Relaxed structures from a DFT study of Ga on Ge's site at the perfect screw dislocation in Ge (Fd-3m)

They can include metastable forms and reference structures, such as a clean host or a free molecule. Learned potentials proposed many of the starting structures, and made any amorphous part.

The defect in the dipole's cell (GaGe575, charge -1), relaxed in r2SCAN:
576
Lattice="21.2816 -19.7002 2.0054 20.7081 19.7002 -2.014 0 0 16.0607" pbc="T T T"
Ge 30.173 10.251 -1.004
Ge 27.838 9.478 -0.775
Ge 13.869 6.904 -0.658
Ge 13.872 9.363 -0.723
Ge 25.519 6.196 -0.569
Ge 16.19 10.207 -0.582
Ge 23.176 10.287 -0.567
Ge 25.488 13.59 -0.606
Ge 18.557 6.138 -0.487
Ge 20.872 6.982 -0.477
Ge 20.858 9.442 -0.522
Ge 16.187 12.668 -0.547
Ge 23.166 12.748 -0.514
Ge 18.502 13.508 -0.471
Ge 18.591 3.68 -0.34
Ge 18.477 15.967 -0.334
Ge 20.782 16.823 -0.312
Ge 20.718 19.279 -0.055
Ge 14.191 -0.474 0.05
Ge 16.449 0.38 -0.032
Ge 40.812 0.406 0.004
Ge 5.838 0.472 0.085
Ge 30.056 0.54 0.284
Ge 25.758 -3.65 0.425
Ge 14.117 -2.938 0.374
Ge 5.715 2.921 0.373
Ge 36.069 3.622 0.399
Ge 33.755 2.756 0.522
Ge 28.077 -2.795 0.552
Ge 8.048 3.671 0.629
Ge 11.827 -6.296 0.747
Ge 11.838 -3.876 0.668
Ge 8.047 6.151 0.733
Ge 30.461 -6.97 0.874
Ge 31.353 6.976 0.877
Ge 10.36 9.42 1.012
Ge 31.363 9.435 0.952
Ge 9.474 -6.989 1.083
Ge 10.362 6.953 1.092
Ge 32.776 -6.165 1.231
Ge 29.005 6.282 1.212
Ge 12.697 10.195 1.238
Ge 32.771 -3.684 1.336
Ge 28.97 3.869 1.289
Ge 26.677 10.288 1.285
Ge 26.675 12.756 1.347
Ge 7.064 -2.775 1.439
Ge 12.755 2.798 1.406
Ge 15.053 6.107 1.399
Ge 17.363 9.402 1.443
Ge 24.35 9.47 1.423
Ge 15.012 13.484 1.448
Ge 22.045 6.164 1.538
Ge 17.374 6.942 1.493
Ge 24.361 7.011 1.456
Ge 19.681 10.244 1.485
Ge 19.669 12.702 1.531
Ge 21.982 13.547 1.519
Ge 4.75 -3.642 1.563
Ge 35.106 -2.938 1.59
Ge 26.717 2.892 1.573
Ge 15.074 3.645 1.552
Ge 10.755 -0.568 1.673
Ge 19.767 2.857 1.703
Ge 22.075 3.704 1.679
Ge 21.949 16.004 1.664
Ge 34.986 -0.488 1.878
Ga 26.613 0.455 1.912
Ge 17.544 -0.451 2.037
Ge 24.387 -0.39 2.006
Ge 2.292 0.439 1.988
Ge 12.972 0.369 1.965
Ge 19.845 0.402 1.984
Ge 37.303 0.375 1.986
Ge 6.974 -0.34 2.116
Ge 20.039 -16.839 2.274
Ge 22.345 -15.983 2.297
Ge 22.238 -3.705 2.307
Ge 17.598 -2.909 2.279
Ge 22.321 -13.525 2.433
Ge 19.953 -7.005 2.44
Ge 15.291 -3.754 2.383
Ge 24.53 -2.83 2.353
Ge 37.255 2.824 2.355
Ge 4.544 3.741 2.387
Ge 17.654 -12.767 2.476
Ge 24.636 -12.683 2.511
Ge 17.646 -10.306 2.528
Ge 24.635 -10.222 2.545
Ge 19.963 -9.463 2.485
Ge 15.303 -6.211 2.523
Ge 22.264 -6.16 2.452
Ge 15.334 -13.61 2.568
Ge 26.956 -6.917 2.623
Ge 10.626 -2.893 2.614
Ge 12.987 -9.494 2.735
Ge 26.952 -9.376 2.687
Ge 12.991 -7.044 2.741
Ge 29.305 -3.647 2.694
Ge 32.536 3.632 2.658
Ge 29.295 -6.12 2.817
Ge 9.201 3.007 2.763
Ge 32.543 6.103 2.801
Ge 30.066 0.576 2.941
Ge 9.104 0.597 3.047
Ge 30.175 10.265 3.017
Ge 33.98 -7.051 3.236
Ge 8.3 -6.131 3.163
Ge 30.183 2.99 3.2
Ge 11.551 6.114 3.171
Ge 8.316 -3.656 3.283
Ge 11.554 3.643 3.315
Ge 27.843 7.017 3.283
Ge 13.865 9.399 3.3
Ge 27.844 9.477 3.273
Ge 31.617 -2.888 3.365
Ge 13.874 6.933 3.365
Ge 16.191 10.215 3.434
Ge 23.173 10.278 3.447
Ge 25.484 13.577 3.396
Ge 18.549 6.13 3.526
Ge 25.519 6.2 3.466
Ge 20.866 6.975 3.533
Ge 20.855 9.434 3.49
Ge 16.181 12.674 3.468
Ge 23.165 12.737 3.497
Ge 18.496 13.516 3.547
Ge 36.281 -3.757 3.593
Ge 3.545 -2.837 3.632
Ge 16.266 2.818 3.619
Ge 25.554 3.745 3.565
Ge 38.589 -2.912 3.696
Ge 23.249 2.887 3.706
Ge 18.58 3.669 3.669
Ge 18.47 15.977 3.686
Ge 20.776 16.827 3.709
Ge 27.925 -0.381 3.836
Ge 38.536 -0.453 3.937
Ge 3.379 -0.393 3.985
Ge 20.998 -0.418 4.032
Ge 16.31 0.371 3.99
Ge 23.278 0.427 3.985
Ge 33.969 0.369 4.015
Ge 40.837 0.402 3.99
Ge 20.695 19.281 3.989
Ge 13.991 -0.49 4.1
Ge 5.637 0.459 4.067
Ge 23.522 -16.807 4.276
Ge 18.86 -16.028 4.318
Ge 18.766 -3.731 4.305
Ge 21.071 -2.875 4.28
Ge 31.749 -0.559 4.298
Ge 18.79 -6.189 4.441
Ge 25.747 -3.636 4.419
Ge 14.114 -2.939 4.388
Ge 5.713 2.922 4.391
Ge 36.064 3.644 4.428
Ge 18.833 -13.567 4.462
Ge 25.808 -13.502 4.521
Ge 21.149 -12.72 4.452
Ge 21.141 -10.259 4.495
Ge 23.46 -9.415 4.537
Ge 16.476 -7.03 4.519
Ge 23.455 -6.954 4.484
Ge 14.162 -12.791 4.625
Ge 16.478 -9.49 4.552
Ge 25.773 -6.103 4.583
Ge 11.781 -3.688 4.644
Ge 28.067 -2.772 4.552
Ge 33.745 2.799 4.569
Ge 28.129 -12.685 4.696
Ge 14.164 -10.334 4.692
Ge 28.13 -10.228 4.71
Ge 11.782 -6.168 4.749
Ge 7.992 3.86 4.685
Ge 8.002 6.28 4.764
Ge 30.465 -6.984 4.894
Ge 31.353 6.946 4.879
Ge 30.459 -9.445 4.966
Ge 10.365 9.429 5.028
Ge 31.355 9.413 4.96
Ge 9.467 -6.969 5.111
Ge 10.358 6.968 5.1
Ge 32.82 -6.294 5.23
Ge 29.039 6.143 5.239
Ge 32.83 -3.874 5.308
Ge 29.039 3.662 5.336
Ge 12.694 10.213 5.284
Ge 26.659 10.314 5.299
Ge 7.075 -2.818 5.42
Ge 15.052 6.091 5.412
Ge 24.342 9.475 5.443
Ge 26.658 12.77 5.368
Ge 12.766 2.759 5.453
Ge 17.372 6.936 5.509
Ge 24.347 7.017 5.474
Ge 17.364 9.399 5.457
Ge 19.683 10.242 5.498
Ge 19.673 12.703 5.541
Ge 15.015 13.486 5.473
Ge 21.99 13.55 5.531
Ge 4.756 -3.663 5.564
Ge 35.11 -2.939 5.603
Ge 26.706 2.907 5.587
Ge 15.082 3.623 5.571
Ge 22.035 6.17 5.552
Ge 9.072 0.55 5.688
Ge 19.758 2.858 5.714
Ge 22.066 3.71 5.683
Ge 21.961 16.01 5.674
Ge 35.187 -0.476 5.928
Ge 26.855 0.454 5.878
Ge 17.53 -0.456 6.006
Ge 6.857 -0.389 5.979
Ge 24.522 -0.383 5.998
Ge 19.81 0.402 5.976
Ge 37.445 0.375 6.009
Ge 12.854 0.324 6.129
Ge 2.288 0.437 6.056
Ge 20.046 -16.844 6.284
Ge 22.352 -15.994 6.307
Ge 22.252 -3.685 6.323
Ge 17.587 -2.911 6.285
Ge 22.327 -13.534 6.447
Ge 15.283 -3.761 6.402
Ge 24.564 -2.831 6.372
Ge 37.277 2.82 6.36
Ge 4.541 3.741 6.401
Ge 17.657 -12.755 6.495
Ge 24.642 -12.69 6.526
Ge 17.652 -10.295 6.546
Ge 19.969 -9.452 6.503
Ge 19.962 -6.993 6.459
Ge 15.3 -6.219 6.53
Ge 22.278 -6.146 6.468
Ge 15.339 -13.595 6.596
Ge 24.634 -10.232 6.56
Ge 26.951 -6.95 6.629
Ge 9.203 2.874 6.63
Ge 12.977 -9.499 6.719
Ge 26.959 -9.415 6.695
Ge 12.979 -7.038 6.705
Ge 29.272 -3.667 6.678
Ge 32.504 3.634 6.707
Ge 29.276 -6.134 6.828
Ge 10.628 -3.021 6.777
Ge 32.522 6.11 6.827
Ge 31.717 -0.615 6.937
Ge 30.172 10.248 7.026
Ge 10.725 -0.612 7.062
Ge 8.278 -6.127 7.189
Ge 31.621 -3.025 7.231
Ge 11.53 6.107 7.178
Ge 27.834 7.024 7.247
Ge 33.975 -7.03 7.303
Ge 8.277 -3.658 7.332
Ge 11.513 3.634 7.298
Ge 13.872 9.362 7.307
Ge 27.837 9.476 7.255
Ge 30.191 2.871 7.37
Ge 13.869 6.904 7.372
Ge 16.19 10.206 7.448
Ge 25.487 13.59 7.424
Ge 18.555 6.138 7.544
Ge 25.521 6.189 7.465
Ge 20.858 9.442 7.509
Ge 23.175 10.289 7.465
Ge 16.187 12.667 7.483
Ge 23.166 12.75 7.518
Ge 36.278 -3.757 7.607
Ge 3.567 -2.841 7.637
Ge 16.284 2.826 7.646
Ge 25.541 3.73 7.597
Ge 20.87 6.982 7.553
Ge 18.502 13.508 7.56
Ge 38.582 -2.91 7.723
Ge 23.231 2.89 7.712
Ge 18.59 3.68 7.689
Ge 18.477 15.967 7.696
Ge 20.783 16.823 7.718
Ge 33.845 0.32 7.877
Ge 38.532 -0.456 8.005
Ge 3.521 -0.392 8.007
Ge 20.983 -0.419 8.011
Ge 27.845 -0.386 8.027
Ge 16.445 0.38 8.002
Ge 23.287 0.432 7.953
Ge 40.814 0.405 8.034
Ge 20.719 19.279 7.975
Ge 14.188 -0.475 8.082
Ge 5.838 0.471 8.115
Ge 23.515 -16.805 8.302
Ge 18.872 -16.021 8.328
Ge 18.758 -3.725 8.316
Ge 21.065 -2.874 8.291
Ge 30.066 0.546 8.315
Ge 25.753 -3.659 8.442
Ge 14.116 -2.939 8.405
Ge 5.715 2.92 8.404
Ge 36.071 3.623 8.429
Ge 18.841 -13.563 8.473
Ge 25.811 -13.501 8.546
Ge 21.154 -12.719 8.462
Ge 21.145 -10.26 8.508
Ge 16.467 -7.03 8.535
Ge 23.454 -6.958 8.501
Ge 18.782 -6.185 8.455
Ge 14.146 -12.777 8.644
Ge 16.473 -9.49 8.569
Ge 23.462 -9.417 8.551
Ge 25.774 -6.122 8.595
Ge 28.074 -2.814 8.588
Ge 33.755 2.756 8.552
Ge 14.146 -10.308 8.706
Ge 11.836 -3.877 8.698
Ge 8.048 3.67 8.659
Ge 28.124 -12.664 8.763
Ge 28.127 -10.211 8.757
Ge 11.826 -6.297 8.777
Ge 8.047 6.15 8.763
Ge 30.462 -6.973 8.905
Ge 31.349 6.967 8.907
Ge 30.465 -9.439 8.984
Ge 10.362 9.417 9.041
Ge 31.358 9.428 8.981
Ge 9.473 -6.99 9.114
Ge 10.363 6.95 9.122
Ge 28.995 6.274 9.243
Ge 32.777 -6.167 9.261
Ge 28.986 3.853 9.321
Ge 12.698 10.194 9.268
Ge 26.677 10.287 9.315
Ge 32.774 -3.687 9.365
Ge 12.754 2.798 9.436
Ge 15.052 6.108 9.43
Ge 26.674 12.756 9.378
Ge 7.064 -2.775 9.47
Ge 17.372 6.943 9.524
Ge 24.36 7.009 9.485
Ge 17.363 9.402 9.473
Ge 24.35 9.469 9.453
Ge 19.68 10.244 9.516
Ge 15.013 13.484 9.478
Ge 21.981 13.549 9.55
Ge 4.749 -3.642 9.594
Ge 35.107 -2.938 9.621
Ge 26.705 2.917 9.615
Ge 15.073 3.646 9.582
Ge 22.043 6.166 9.568
Ge 19.669 12.703 9.561
Ge 10.752 -0.568 9.703
Ge 19.764 2.857 9.733
Ge 22.072 3.705 9.708
Ge 21.949 16.006 9.695
Ge 34.983 -0.488 9.908
Ge 26.635 0.453 9.941
Ge 24.374 -0.395 10.028
Ge 2.293 0.439 10.018
Ge 12.968 0.369 9.995
Ge 19.846 0.403 10.015
Ge 37.302 0.374 10.016
Ge 17.543 -0.452 10.068
Ge 6.973 -0.34 10.146
Ge 20.04 -16.839 10.304
Ge 22.346 -15.983 10.327
Ge 22.239 -3.695 10.336
Ge 17.597 -2.91 10.31
Ge 15.289 -3.755 10.414
Ge 24.546 -2.841 10.381
Ge 37.255 2.824 10.385
Ge 4.545 3.741 10.418
Ge 22.321 -13.525 10.464
Ge 17.655 -12.765 10.506
Ge 24.636 -12.683 10.541
Ge 19.966 -9.459 10.515
Ge 19.957 -6.999 10.471
Ge 22.271 -6.154 10.482
Ge 15.335 -13.608 10.598
Ge 17.648 -10.304 10.559
Ge 24.635 -10.222 10.576
Ge 15.301 -6.213 10.554
Ge 10.625 -2.894 10.644
Ge 26.952 -9.377 10.717
Ge 26.956 -6.919 10.654
Ge 29.307 -3.651 10.727
Ge 32.543 3.637 10.691
Ge 12.984 -9.499 10.766
Ge 12.989 -7.048 10.772
Ge 29.296 -6.125 10.848
Ge 9.201 3.007 10.794
Ge 32.543 6.106 10.834
Ge 30.097 0.591 10.956
Ge 30.174 10.263 11.048
Ge 9.102 0.597 11.078
Ge 8.299 -6.132 11.193
Ge 30.192 3.001 11.245
Ge 11.55 6.113 11.202
Ge 33.981 -7.052 11.267
Ge 8.315 -3.657 11.313
Ge 11.554 3.642 11.346
Ge 27.845 7.016 11.317
Ge 13.865 9.399 11.331
Ge 27.844 9.476 11.302
Ge 31.62 -2.891 11.395
Ge 13.874 6.933 11.395
Ge 25.484 13.577 11.426
Ge 25.522 6.197 11.492
Ge 20.855 9.434 11.52
Ge 16.19 10.215 11.465
Ge 23.172 10.279 11.475
Ge 16.181 12.674 11.499
Ge 23.164 12.739 11.526
Ge 36.281 -3.757 11.624
Ge 16.265 2.818 11.649
Ge 25.546 3.739 11.623
Ge 18.548 6.13 11.556
Ge 20.865 6.975 11.564
Ge 18.496 13.517 11.577
Ge 38.589 -2.912 11.726
Ge 3.545 -2.837 11.663
Ge 23.239 2.892 11.741
Ge 18.579 3.67 11.701
Ge 18.47 15.977 11.716
Ge 20.775 16.828 11.739
Ge 27.968 -0.336 11.89
Ge 38.536 -0.453 11.966
Ge 3.379 -0.392 12.016
Ge 16.306 0.371 12.018
Ge 23.294 0.437 12.031
Ge 33.965 0.371 12.045
Ge 40.837 0.403 12.019
Ge 20.694 19.282 12.019
Ge 13.988 -0.49 12.129
Ge 21.009 -0.418 12.056
Ge 5.637 0.459 12.098
Ge 23.522 -16.807 12.306
Ge 18.861 -16.027 12.348
Ge 18.768 -3.729 12.335
Ge 21.074 -2.874 12.313
Ge 31.749 -0.567 12.338
Ge 14.113 -2.939 12.419
Ge 5.713 2.923 12.421
Ge 18.833 -13.567 12.492
Ge 21.15 -12.719 12.482
Ge 21.142 -10.258 12.525
Ge 16.477 -7.029 12.549
Ge 23.456 -6.951 12.517
Ge 18.791 -6.188 12.472
Ge 25.744 -3.635 12.46
Ge 36.065 3.644 12.459
Ge 25.808 -13.502 12.551
Ge 16.479 -9.489 12.583
Ge 23.461 -9.414 12.568
Ge 25.776 -6.104 12.615
Ge 28.061 -2.773 12.576
Ge 33.745 2.8 12.604
Ge 14.164 -12.789 12.655
Ge 28.129 -12.686 12.726
Ge 14.164 -10.333 12.723
Ge 28.13 -10.228 12.741
Ge 11.78 -3.689 12.674
Ge 7.992 3.86 12.716
Ge 11.781 -6.169 12.779
Ge 8.002 6.28 12.794
Ge 30.467 -6.99 12.923
Ge 31.355 6.948 12.912
Ge 30.461 -9.449 12.995
Ge 31.356 9.415 12.991
Ge 9.466 -6.97 13.14
Ge 10.357 6.968 13.131
Ge 10.365 9.428 13.059
Ge 32.821 -6.296 13.26
Ge 32.829 -3.876 13.341
Ge 29.04 6.145 13.274
Ge 12.694 10.213 13.314
Ge 26.659 10.314 13.329
Ge 29.041 3.666 13.381
Ge 15.052 6.091 13.442
Ge 26.658 12.77 13.397
Ge 7.075 -2.817 13.451
Ge 12.766 2.76 13.483
Ge 17.372 6.936 13.54
Ge 24.348 7.017 13.502
Ge 17.364 9.399 13.487
Ge 24.343 9.474 13.467
Ge 19.683 10.242 13.529
Ge 15.015 13.486 13.503
Ge 4.756 -3.662 13.594
Ge 35.109 -2.939 13.633
Ge 26.708 2.915 13.641
Ge 15.082 3.623 13.601
Ge 22.036 6.169 13.582
Ge 19.673 12.703 13.571
Ge 21.99 13.55 13.561
Ge 9.072 0.55 13.719
Ge 19.757 2.859 13.744
Ge 22.066 3.71 13.725
Ge 21.961 16.011 13.705
Ge 26.857 0.465 13.931
Ge 17.532 -0.456 14.029
Ge 35.187 -0.476 13.957
Ge 6.857 -0.388 14.01
Ge 24.524 -0.378 14.048
Ge 19.813 0.403 14
Ge 37.444 0.376 14.036
Ge 2.287 0.437 14.087
Ge 12.855 0.325 14.159
Ge 20.046 -16.843 14.314
Ge 22.352 -15.993 14.337
Ge 17.588 -2.91 14.315
Ge 15.284 -3.761 14.432
Ge 22.254 -3.682 14.358
Ge 24.566 -2.827 14.415
Ge 37.277 2.82 14.391
Ge 4.541 3.741 14.431
Ge 22.328 -13.533 14.477
Ge 17.658 -12.755 14.525
Ge 19.97 -9.451 14.533
Ge 19.964 -6.991 14.49
Ge 22.279 -6.143 14.501
Ge 15.339 -13.595 14.627
Ge 24.642 -12.69 14.556
Ge 17.652 -10.295 14.576
Ge 24.634 -10.231 14.59
Ge 15.301 -6.219 14.561
Ge 12.978 -9.498 14.749
Ge 26.959 -9.413 14.725
Ge 12.979 -7.037 14.735
Ge 26.951 -6.947 14.664
Ge 29.267 -3.666 14.713
Ge 9.203 2.874 14.661
Ge 32.5 3.635 14.741
Ge 10.628 -3.021 14.808
Ge 29.278 -6.134 14.852
Ge 32.524 6.111 14.86
Ge 31.718 -0.609 14.979
Ge 10.726 -0.612 15.093
Ge 8.278 -6.127 15.219
Ge 11.53 6.108 15.209
Ge 33.975 -7.03 15.334
Ge 31.619 -3.021 15.261
Ge 11.514 3.635 15.329
Ge 27.834 7.028 15.281
Ge 8.277 -3.658 15.362
Ge 30.192 2.871 15.415
Ge 36.277 -3.757 15.637
Ge 3.567 -2.841 15.668
Ge 16.285 2.826 15.676
Ge 23.239 2.886 15.747
Ge 25.547 3.746 15.652
Ge 38.582 -2.909 15.753
Ge 33.851 0.32 15.908
Ge 38.531 -0.456 16.035
Ge 3.52 -0.392 16.038
Ge 20.979 -0.418 16.035
Ge 23.279 0.427 16.006
Ge 27.833 -0.367 16.074
Ge 23.515 -16.805 16.333
Ge 18.76 -3.725 16.346
Ge 21.065 -2.872 16.325
Ge 18.872 -16.021 16.358
Ge 18.84 -13.564 16.503
Ge 21.154 -12.719 16.492
Ge 21.145 -10.26 16.538
Ge 23.455 -6.957 16.533
Ge 18.782 -6.185 16.486
Ge 25.81 -13.5 16.576
Ge 16.473 -9.489 16.599
Ge 23.462 -9.416 16.581
Ge 16.467 -7.03 16.565
Ge 25.774 -6.113 16.628
Ge 14.147 -12.776 16.674
Ge 14.147 -10.307 16.736
Ge 28.124 -12.663 16.793
Ge 28.126 -10.209 16.787
Ge 30.464 -9.437 17.013
